Relaxed structures from a DFT study of Te on Si's site at the 90° Shockley partial in Si (Fd-3m)

They can include metastable forms and reference structures, such as a clean host or a free molecule. Learned potentials proposed many of the starting structures, and made any amorphous part.

The defect in the dipole's cell (Si575Te), relaxed in r2SCAN:
576
Lattice="18.8602 -18.9094 0.0129 21.0645 18.9094 -0.0214 0 0 15.3992" pbc="T T T"
Si 19.643 -16.152 0.032
Si 21.83 -15.354 0.027
Si 15.074 -12.995 0.026
Si 21.735 -13 0.018
Si 17.295 -12.202 0.025
Si 23.918 -12.176 0.013
Si 10.553 -9.871 0.024
Si 17.262 -9.837 0.017
Si 23.883 -9.84 0.006
Si 12.787 -9.054 0.004
Si 19.487 -9.053 0.012
Si 19.516 -6.693 0.009
Si 28.291 -6.006 0.008
Si 8.26 -5.886 0.015
Si 15.069 -5.896 0.007
Si 21.743 -5.904 0.003
Si 34.772 -3.581 0.039
Si 8.186 -3.513 0.004
Si 15.166 -3.53 0.004
Si 21.848 -3.545 0
Si 3.68 -2.759 0.029
Si 17.439 -2.755 0.001
Si 17.739 -0.406 0.008
Si 36.652 -0.396 0.018
Si 1.095 0.396 0.048
Si 20.261 2.749 0.001
Si 34.014 2.708 0.032
Si 7.344 2.789 0.005
Si 13.748 2.896 0.015
Si 29.339 3.409 0.038
Si 22.513 3.542 -0.001
Si 15.956 3.608 0.003
Si 36.225 3.55 0.021
Si 29.375 5.814 0.015
Si 16.017 5.944 0.005
Si 22.619 5.901 0
Si 31.621 6.634 0.013
Si 18.226 6.717 0
Si 24.865 6.674 0.003
Si 24.894 9.042 0.004
Si 18.246 9.065 0.005
Si 13.846 9.834 0.017
Si 27.13 9.825 0.015
Si 20.454 9.854 0
Si 13.819 12.17 0.045
Si 20.418 12.21 0.004
Si 27.103 12.201 0.006
Si 16.002 12.983 0.006
Si 22.629 12.996 0.002
Si 22.534 15.355 0.005
Si 18.083 16.153 0.014
Si 30.474 -3.121 0.083
Si 3.358 -0.399 0.093
Si 7.636 0.426 0.078
Si 34.409 0.359 0.067
Si 13.349 0.614 0.262
Te 30.961 -0.649 0.364
Si 11.138 0.617 1.258
Si 11.719 -3.426 1.808
Si 10.582 2.868 1.761
Si 18.428 -12.988 1.947
Si 25.027 -12.962 1.924
Si 20.634 -12.2 1.941
Si 13.898 -9.861 1.937
Si 20.596 -9.844 1.935
Si 27.185 -9.823 1.903
Si 16.136 -9.06 1.944
Si 29.404 -9.097 1.921
Si 9.434 -9.044 1.947
Si 22.803 -9.047 1.933
Si 29.395 -6.776 1.926
Si 16.166 -6.685 1.942
Si 22.826 -6.697 1.928
Si 9.435 -6.639 1.934
Si 18.412 -5.906 1.936
Si 25.039 -5.919 1.919
Si 11.687 -5.825 1.873
Si 25.125 -3.566 1.918
Si 18.515 -3.543 1.935
Si 20.766 -2.752 1.922
Si 27.341 -2.8 1.944
Si 14.055 -2.701 1.907
Si 21.048 -0.401 1.904
Si 27.617 -0.442 1.872
Si 23.324 0.386 1.852
Si 37.722 0.408 1.94
Si 23.626 2.735 1.91
Si 4.08 2.759 1.942
Si 16.968 2.757 1.932
Si 25.922 3.481 1.906
Si 6.231 3.605 1.91
Si 19.194 3.55 1.927
Si 12.715 3.732 1.919
Si 32.738 5.792 1.94
Si 19.297 5.906 1.925
Si 25.994 5.86 1.915
Si 12.737 6.039 1.926
Si 14.951 6.745 1.928
Si 21.522 6.7 1.923
Si 8.345 6.765 1.861
Si 28.271 9.022 1.935
Si 14.953 9.073 1.937
Si 21.555 9.06 1.926
Si 23.78 9.846 1.925
Si 17.15 9.861 1.927
Si 17.11 12.206 1.93
Si 23.754 12.211 1.929
Si 19.305 12.999 1.928
Si 25.979 13.007 1.93
Si 19.206 15.351 1.931
Si 21.395 16.147 1.928
Si 21.09 18.507 1.939
Si 16.329 -16.142 1.96
Si 18.53 -15.344 1.957
Si 13.909 -12.252 1.953
Si 31.586 -5.991 2.005
Si 4.834 -3.536 1.956
Si 33.712 -2.757 1.966
Si 7.058 -2.708 1.962
Si 14.529 -0.373 2.006
Si 33.345 -0.427 2.031
Si 4.488 0.413 2.013
Si 16.745 0.403 1.954
Si 30.431 2.653 2.02
Si 32.769 3.374 1.963
Si 28.257 6.619 1.951
Si 31.568 -3.655 2.075
Si 6.799 -0.341 2.114
Si 29.774 0.392 2.427
Si 11.236 -0.342 3.464
Si 9.472 3.682 3.697
Si 26.087 -9.074 3.835
Si 26.086 -6.748 3.843
Si 12.792 -6.632 3.828
Si 28.301 -6.046 3.847
Si 21.839 -3.553 3.844
Si 24.063 -2.765 3.838
Si 10.658 -2.649 3.756
Si 24.29 -0.412 3.815
Si 26.511 0.354 3.763
Si 13.688 2.783 3.824
Si 20.272 2.75 3.846
Si 22.524 3.541 3.833
Si 22.63 5.905 3.84
Si 9.454 6.006 3.763
Si 18.208 6.695 3.848
Si 24.878 6.681 3.835
Si 11.645 6.774 3.848
Si 18.235 9.047 3.847
Si 24.911 9.058 3.843
Si 27.146 12.25 3.849
Si 19.653 -16.146 3.883
Si 21.838 -15.344 3.879
Si 15.087 -12.997 3.873
Si 21.738 -12.994 3.867
Si 17.304 -12.203 3.872
Si 23.929 -12.197 3.859
Si 10.551 -9.872 3.868
Si 23.889 -9.855 3.854
Si 17.268 -9.842 3.864
Si 19.491 -9.058 3.86
Si 12.779 -9.031 3.852
Si 19.518 -6.699 3.856
Si 15.053 -5.869 3.865
Si 21.74 -5.907 3.852
Si 8.322 -5.806 3.868
Si 28.317 -3.74 3.853
Si 34.802 -3.582 3.868
Si 15.125 -3.492 3.868
Si 8.31 -3.39 3.859
Si 3.656 -2.766 3.873
Si 17.417 -2.742 3.861
Si 3.342 -0.405 3.882
Si 17.719 -0.392 3.913
Si 36.735 -0.392 3.9
Si 1.111 0.405 3.867
Si 13.432 0.426 3.899
Si 19.988 0.399 3.858
Si 34.512 0.39 3.86
Si 26.994 2.683 3.863
Si 34.039 2.716 3.877
Si 7.3 2.89 3.861
Si 15.903 3.557 3.851
Si 36.244 3.553 3.864
Si 29.367 5.816 3.906
Si 15.994 5.909 3.852
Si 31.618 6.634 3.862
Si 11.64 9.093 3.852
Si 13.856 9.826 3.866
Si 20.444 9.843 3.85
Si 27.151 9.856 3.851
Si 13.843 12.152 3.893
Si 20.411 12.199 3.851
Si 16.019 12.982 3.862
Si 22.619 12.988 3.851
Si 22.519 15.345 3.852
Si 18.112 16.154 3.861
Si 30.446 -2.872 4.008
Si 29.335 3.411 3.964
Si 7.71 0.601 4.129
Si 29.919 -0.632 4.572
Si 9.912 0.607 5.128
Si 27.683 -0.626 5.522
Si 10.45 2.851 5.629
Si 11.708 -3.434 5.741
Si 23.28 0.405 5.749
Si 8.36 6.746 5.712
Si 16.33 -16.148 5.815
Si 18.531 -15.35 5.813
Si 18.426 -12.993 5.801
Si 25.027 -12.946 5.797
Si 13.95 -12.201 5.794
Si 20.632 -12.205 5.795
Si 20.589 -9.851 5.788
Si 13.918 -9.827 5.777
Si 27.196 -9.83 5.755
Si 22.796 -9.062 5.778
Si 29.401 -9.066 5.787
Si 9.43 -9.048 5.792
Si 16.153 -9.045 5.786
Si 16.178 -6.679 5.78
Si 22.811 -6.717 5.777
Si 29.399 -6.743 5.791
Si 9.433 -6.647 5.79
Si 31.603 -5.996 5.827
Si 18.421 -5.905 5.779
Si 25.02 -5.949 5.768
Si 11.68 -5.832 5.766
Si 4.819 -3.552 5.788
Si 25.076 -3.615 5.767
Si 18.525 -3.547 5.775
Si 27.283 -2.904 5.755
Si 20.772 -2.751 5.77
Si 33.718 -2.784 5.792
Si 7.028 -2.71 5.777
Si 14.015 -2.694 5.817
Si 21.047 -0.401 5.776
Si 33.489 -0.416 5.764
Si 4.325 0.406 5.836
Si 16.588 0.409 5.839
Si 37.815 0.417 5.8
Si 4.085 2.771 5.792
Si 16.955 2.751 5.778
Si 23.598 2.753 5.767
Si 19.189 3.543 5.769
Si 25.875 3.525 5.763
Si 32.88 3.521 5.803
Si 6.241 3.628 5.805
Si 12.662 3.584 5.752
Si 12.707 5.929 5.757
Si 19.295 5.903 5.771
Si 25.974 5.891 5.769
Si 32.794 5.89 5.787
Si 14.918 6.699 5.776
Si 21.524 6.691 5.767
Si 28.231 6.662 5.796
Si 14.939 9.04 5.787
Si 28.259 9.048 5.782
Si 21.554 9.051 5.772
Si 17.144 9.827 5.774
Si 23.781 9.833 5.77
Si 17.119 12.171 5.772
Si 23.75 12.199 5.772
Si 19.31 12.988 5.78
Si 25.971 12.993 5.772
Si 19.219 15.343 5.78
Si 21.41 16.147 5.785
Si 21.182 18.516 5.807
Si 31.59 -3.673 5.871
Si 6.533 -0.375 5.89
Si 14.266 -0.333 5.944
Si 30.656 2.682 5.874
Si 31.293 0.384 6.144
Si 9.817 -0.374 7.313
Si 26.717 0.335 7.497
Si 10.408 -2.682 7.6
Si 24.414 -0.408 7.616
Si 27.019 2.692 7.649
Si 9.468 3.673 7.588
Si 9.445 5.996 7.639
Si 19.661 -16.148 7.739
Si 21.845 -15.346 7.733
Si 15.079 -12.993 7.725
Si 21.747 -12.99 7.72
Si 17.3 -12.2 7.725
Si 23.93 -12.162 7.714
Si 10.549 -9.862 7.721
Si 17.263 -9.836 7.717
Si 23.9 -9.821 7.706
Si 12.785 -9.05 7.702
Si 19.488 -9.052 7.712
Si 26.107 -9.041 7.68
Si 12.812 -6.665 7.678
Si 19.514 -6.692 7.709
Si 26.125 -6.702 7.69
Si 8.258 -5.884 7.714
Si 15.068 -5.895 7.706
Si 21.74 -5.903 7.702
Si 28.337 -5.936 7.709
Si 28.382 -3.591 7.709
Si 34.813 -3.628 7.694
Si 8.185 -3.511 7.704
Si 15.164 -3.529 7.703
Si 21.84 -3.544 7.699
Si 3.684 -2.76 7.733
Si 17.436 -2.754 7.7
Si 24.071 -2.754 7.684
Si 17.735 -0.404 7.708
Si 36.75 -0.407 7.703
Si 19.971 0.401 7.686
Si 34.534 0.369 7.675
Si 34.03 2.707 7.733
Si 7.344 2.788 7.706
Si 20.258 2.751 7.698
Si 13.748 2.894 7.713
Si 29.332 3.437 7.717
Si 22.508 3.546 7.694
Si 15.956 3.607 7.701
Si 36.239 3.552 7.722
Si 29.363 5.834 7.708
Si 16.018 5.942 7.701
Si 22.616 5.904 7.698
Si 31.612 6.648 7.704
Si 11.649 6.737 7.677
Si 18.227 6.716 7.699
Si 24.862 6.677 7.698
Si 24.892 9.045 7.701
Si 11.646 9.059 7.681
Si 18.247 9.063 7.703
Si 13.851 9.823 7.713
Si 20.457 9.85 7.7
Si 27.127 9.83 7.709
Si 13.831 12.154 7.738
Si 20.424 12.204 7.704
Si 27.102 12.205 7.703
Si 16.023 12.946 7.694
Si 22.634 12.992 7.703
Si 22.539 15.35 7.708
Si 18.112 16.136 7.704
Si 30.597 -2.854 7.821
Si 3.387 -0.398 7.813
Si 1.141 0.404 7.781
Si 7.634 0.425 7.78
Si 13.351 0.613 7.961
Si 31.156 -0.611 8.309
Si 11.139 0.615 8.956
Si 33.332 -0.602 9.415
Si 11.719 -3.424 9.509
Si 27.554 -0.427 9.52
Si 10.583 2.866 9.46
Si 18.428 -12.988 9.647
Si 25.028 -12.962 9.625
Si 13.9 -12.254 9.645
Si 20.635 -12.199 9.642
Si 13.893 -9.862 9.634
Si 20.597 -9.843 9.634
Si 27.186 -9.825 9.6
Si 16.132 -9.062 9.642
Si 29.404 -9.104 9.616
Si 9.431 -9.039 9.646
Si 22.804 -9.045 9.631
Si 29.398 -6.786 9.616
Si 16.163 -6.686 9.642
Si 22.827 -6.695 9.625
Si 9.435 -6.636 9.634
Si 18.409 -5.907 9.635
Si 25.041 -5.913 9.612
Si 11.686 -5.822 9.572
Si 25.125 -3.562 9.608
Si 18.509 -3.543 9.635
Si 33.747 -2.894 9.636
Si 20.757 -2.751 9.62
Si 27.339 -2.789 9.625
Si 14.056 -2.7 9.608
Si 21.034 -0.399 9.606
Si 23.302 0.393 9.55
Si 23.615 2.741 9.607
Si 4.087 2.758 9.647
Si 16.968 2.759 9.632
Si 32.737 3.385 9.637
Si 25.908 3.491 9.598
Si 6.236 3.605 9.612
Si 19.194 3.551 9.628
Si 12.716 3.729 9.618
Si 32.722 5.801 9.626
Si 19.297 5.908 9.627
Si 25.987 5.869 9.612
Si 12.739 6.036 9.625
Si 28.246 6.64 9.642
Si 14.953 6.737 9.627
Si 21.522 6.699 9.625
Si 8.345 6.763 9.56
Si 28.265 9.036 9.632
Si 14.957 9.064 9.634
Si 21.554 9.059 9.629
Si 23.781 9.844 9.627
Si 17.153 9.853 9.63
Si 17.116 12.196 9.634
Si 23.755 12.209 9.632
Si 19.31 12.99 9.63
Si 25.98 13.004 9.633
Si 19.21 15.34 9.631
Si 21.398 16.142 9.631
Si 16.335 -16.145 9.66
Si 18.535 -15.344 9.659
Si 31.592 -6.028 9.696
Si 31.58 -3.707 9.74
Si 4.835 -3.539 9.661
Si 7.059 -2.709 9.665
Si 14.531 -0.372 9.708
Si 4.503 0.413 9.729
Si 16.747 0.404 9.657
Si 37.729 0.404 9.651
Si 30.376 2.654 9.698
Si 21.099 18.502 9.652
Si 6.808 -0.342 9.822
Si 29.746 0.351 9.861
Si 11.237 -0.342 11.165
Si 34.276 0.34 11.426
Si 26.502 0.368 11.445
Si 9.475 3.679 11.397
Si 26.084 -9.078 11.531
Si 26.08 -6.752 11.536
Si 12.791 -6.631 11.528
Si 28.295 -6.057 11.532
Si 21.737 -5.908 11.548
Si 28.312 -3.752 11.524
Si 21.834 -3.552 11.539
Si 24.057 -2.761 11.526
Si 10.659 -2.649 11.457
Si 24.283 -0.406 11.507
Si 36.584 -0.414 11.519
Si 33.994 2.707 11.538
Si 13.689 2.784 11.526
Si 20.272 2.75 11.549
Si 22.524 3.54 11.538
Si 36.218 3.534 11.55
Si 22.629 5.904 11.544
Si 9.453 6.003 11.461
Si 24.878 6.681 11.54
Si 11.645 6.768 11.546
Si 11.638 9.086 11.549
Si 24.911 9.057 11.547
Si 19.651 -16.149 11.585
Si 21.837 -15.346 11.58
Si 15.067 -13.01 11.566
Si 21.736 -12.996 11.567
Si 17.291 -12.214 11.568
Si 23.927 -12.2 11.558
Si 10.548 -9.868 11.566
Si 23.886 -9.857 11.552
Si 17.261 -9.85 11.562
Si 19.486 -9.062 11.558
Si 12.777 -9.03 11.551
Si 19.515 -6.703 11.553
Si 15.053 -5.869 11.565
Si 8.323 -5.807 11.57
Si 34.803 -3.603 11.596
Si 15.125 -3.492 11.569
Si 8.312 -3.392 11.561
Si 30.449 -2.898 11.649
Si 3.654 -2.769 11.576
Si 17.418 -2.741 11.563
Si 3.337 -0.408 11.589
Si 17.721 -0.391 11.618
Si 1.101 0.401 11.58
Si 13.433 0.426 11.6
Si 19.992 0.398 11.567
Si 26.976 2.699 11.558
Si 7.303 2.889 11.562
Si 29.303 3.451 11.631
Si 15.904 3.557 11.553
Si 29.352 5.841 11.593
Si 15.995 5.909 11.555
Si 31.61 6.638 11.557
Si 18.208 6.696 11.552
Si 18.234 9.048 11.555
Si 13.857 9.806 11.566
Si 20.444 9.842 11.555
Si 27.151 9.855 11.556
Si 13.843 12.126 11.586
Si 20.409 12.199 11.559
Si 27.147 12.248 11.552
Si 16.015 12.963 11.569
Si 22.618 12.985 11.555
Si 22.516 15.342 11.558
Si 18.102 16.146 11.556
Si 7.718 0.6 11.834
Si 29.838 -0.649 11.996
Si 9.917 0.608 12.831
Si 27.702 -0.62 13.179
Si 10.453 2.852 13.33
Si 11.709 -3.436 13.442
Si 27.274 -2.904 13.417
Si 31.207 0.438 13.442
Si 8.357 6.741 13.41
Si 16.299 -16.154 13.505
Si 18.508 -15.359 13.506
Si 18.413 -13 13.498
Si 25.024 -12.95 13.496
Si 13.945 -12.206 13.491
Si 20.622 -12.212 13.492
Si 20.584 -9.856 13.486
Si 13.916 -9.83 13.475
Si 27.189 -9.838 13.452
Si 9.432 -9.053 13.496
Si 22.791 -9.065 13.476
Si 29.395 -9.077 13.482
Si 16.151 -9.048 13.485
Si 29.383 -6.756 13.481
Si 9.435 -6.65 13.491
Si 16.179 -6.681 13.479
Si 22.807 -6.718 13.473
Si 25.017 -5.95 13.461
Si 31.593 -6.026 13.512
Si 18.423 -5.906 13.479
Si 11.681 -5.833 13.467
Si 31.571 -3.704 13.518
Si 4.819 -3.554 13.489
Si 25.067 -3.611 13.452
Si 18.528 -3.547 13.475
Si 20.778 -2.752 13.471
Si 33.688 -2.781 13.506
Si 7.028 -2.712 13.477
Si 14.016 -2.695 13.518
Si 21.064 -0.402 13.483
Si 33.425 -0.413 13.473
Si 4.327 0.405 13.534
Si 16.588 0.409 13.542
Si 23.305 0.401 13.462
Si 37.672 0.394 13.463
Si 30.616 2.735 13.521
Si 4.083 2.769 13.491
Si 16.956 2.752 13.48
Si 23.601 2.751 13.472
Si 19.191 3.542 13.472
Si 25.876 3.523 13.47
Si 32.867 3.515 13.492
Si 6.24 3.625 13.504
Si 12.664 3.586 13.453
Si 12.707 5.931 13.459
Si 19.296 5.902 13.474
Si 25.976 5.889 13.475
Si 32.787 5.886 13.48
Si 14.918 6.7 13.48
Si 21.524 6.69 13.471
Si 28.234 6.657 13.505
Si 14.937 9.04 13.494
Si 28.261 9.044 13.489
Si 21.554 9.051 13.475
Si 17.139 9.834 13.482
Si 23.781 9.832 13.474
Si 17.108 12.18 13.491
Si 23.75 12.198 13.475
Si 19.298 12.996 13.483
Si 25.972 12.991 13.475
Si 19.201 15.354 13.491
Si 21.394 16.148 13.484
Si 21.089 18.51 13.477
Si 6.534 -0.376 13.59
Si 14.266 -0.333 13.646
Si 9.819 -0.375 15.014
Si 26.794 0.321 15.216
Si 10.409 -2.683 15.3
Si 24.462 -0.415 15.326
Si 9.468 3.675 15.288
Si 9.444 5.998 15.339
Si 26.087 -9.072 15.378
Si 12.814 -6.669 15.378
Si 26.085 -6.743 15.39
Si 28.253 -3.681 15.392
Si 24.084 -2.756 15.386
Si 19.978 0.399 15.388
Si 27.028 2.681 15.353
Si 11.648 6.742 15.378
Si 11.642 9.064 15.383
